Relaxed point defects in Sm2Ge2O7 (Pnma)

Each is one defect in a periodic cell, named by the atoms that it adds and removes. Nearby atoms may have rearranged, and its site needn't be the most stable one. Unless it was free, the lattice is the bulk crystal's, which may come from another functional.

One O vacancy (Ge16O55Sm16), relaxed in r2SCAN:
87
Lattice="0 8.4585 -5.29 0 16.9171 0 14.1081 0 0" pbc="T T T"
O 10.788 9.129 -5.264
O 10.769 12.018 -5.258
O 10.807 17.571 -5.252
O 10.794 20.456 -5.267
O 4.926 10.562 -4.958
O 4.872 19.033 -4.97
O 1.129 14.775 -4.855
O 1.151 23.234 -4.884
Ge 11.493 10.579 -4.61
Ge 13.44 14.774 -4.588
Ge 11.524 19.024 -4.613
Ge 13.458 23.238 -4.618
Sm 8.792 8.391 -4.397
O 1.474 10.574 -4.421
O 1.486 18.997 -4.417
Sm 8.792 21.253 -4.449
Sm 8.77 12.726 -4.334
O 6.453 16.315 -4.289
Sm 8.895 16.787 -4.321
O 6.347 7.826 -4.207
O 6.361 13.334 -4.212
O 6.359 21.745 -4.183
O 13.412 7.823 -3.742
O 13.424 13.269 -3.72
O 13.411 16.269 -3.699
O 13.411 21.741 -3.738
Sm 1.75 8.345 -3.529
O 8.533 10.564 -3.454
Sm 1.797 12.769 -3.479
Sm 1.741 16.784 -3.472
O 8.539 19.024 -3.499
Sm 1.756 21.233 -3.523
Ge 6.378 6.334 -3.316
Ge 4.546 10.537 -3.273
Ge 6.418 14.836 -3.346
Ge 4.451 19.035 -3.299
O 8.173 6.364 -3.032
O 8.205 14.803 -3.017
O 11.937 10.56 -2.943
O 11.938 19.016 -2.94
O 3.713 9.128 -2.663
O 3.807 11.996 -2.663
O 3.749 17.571 -2.674
O 10.355 4.902 -2.619
O 10.34 7.787 -2.59
O 10.39 13.361 -2.61
O 10.371 16.232 -2.607
O 3.717 20.457 -2.625
O 2.144 6.328 -2.334
O 2.188 14.782 -2.318
O 5.962 10.445 -2.169
O 5.911 19.034 -2.236
Ge 9.623 6.329 -1.955
Ge 7.71 19.034 -1.965
Ge 9.656 14.781 -1.942
Sm 12.331 4.119 -1.767
O 5.548 6.355 -1.786
Sm 12.346 8.548 -1.78
Ge 7.882 10.401 -1.758
Sm 12.365 12.56 -1.764
O 5.566 14.835 -1.833
Sm 12.362 17.022 -1.739
O 0.682 3.614 -1.553
O 0.687 9.052 -1.555
O 0.716 12.049 -1.524
O 0.682 17.534 -1.523
O 7.743 3.601 -1.065
O 7.752 12.105 -1.138
O 7.751 17.517 -1.113
Sm 5.299 4.115 -0.853
Sm 5.376 12.547 -0.905
O 12.628 14.788 -0.856
Sm 5.297 17.025 -0.861
O 12.616 6.331 -0.831
Sm 5.168 8.554 -0.849
Ge 0.643 2.127 -0.657
Ge 2.551 6.315 -0.663
Ge 0.665 10.541 -0.661
Ge 2.626 14.773 -0.648
O 12.953 2.123 -0.392
O 12.973 10.55 -0.397
O 9.176 6.364 -0.288
O 9.244 14.813 -0.275
O 3.316 4.903 -0.002
O 3.255 7.777 -0.017
O 3.36 13.342 -0.002
O 3.319 16.234 -0.009
